Relaxed crystal structures

GeS2 (Cmcm), relaxed in r2SCAN:
{"group": "Cmcm", "cell": {"a": 6.788, "b": 9.853, "c": 7.266}, "sites": [["Ge", "4a", 0, 0, 0], ["Ge", "4c", 0, 0.3423, 0.25], ["S", "8f", 0, 0.2373, -0.0147], ["S", "8g", 0.2467, 0.5049, 0.25]]}

GeS2 (P3121), relaxed in r2SCAN:
{"group": "P3_121", "cell": {"a": 5.883, "c": 7.015}, "sites": [["Ge", "3a", 0.4545, 0, "1/3"], ["S", "6c", 0.3647, 0.3193, 0.2664]]}
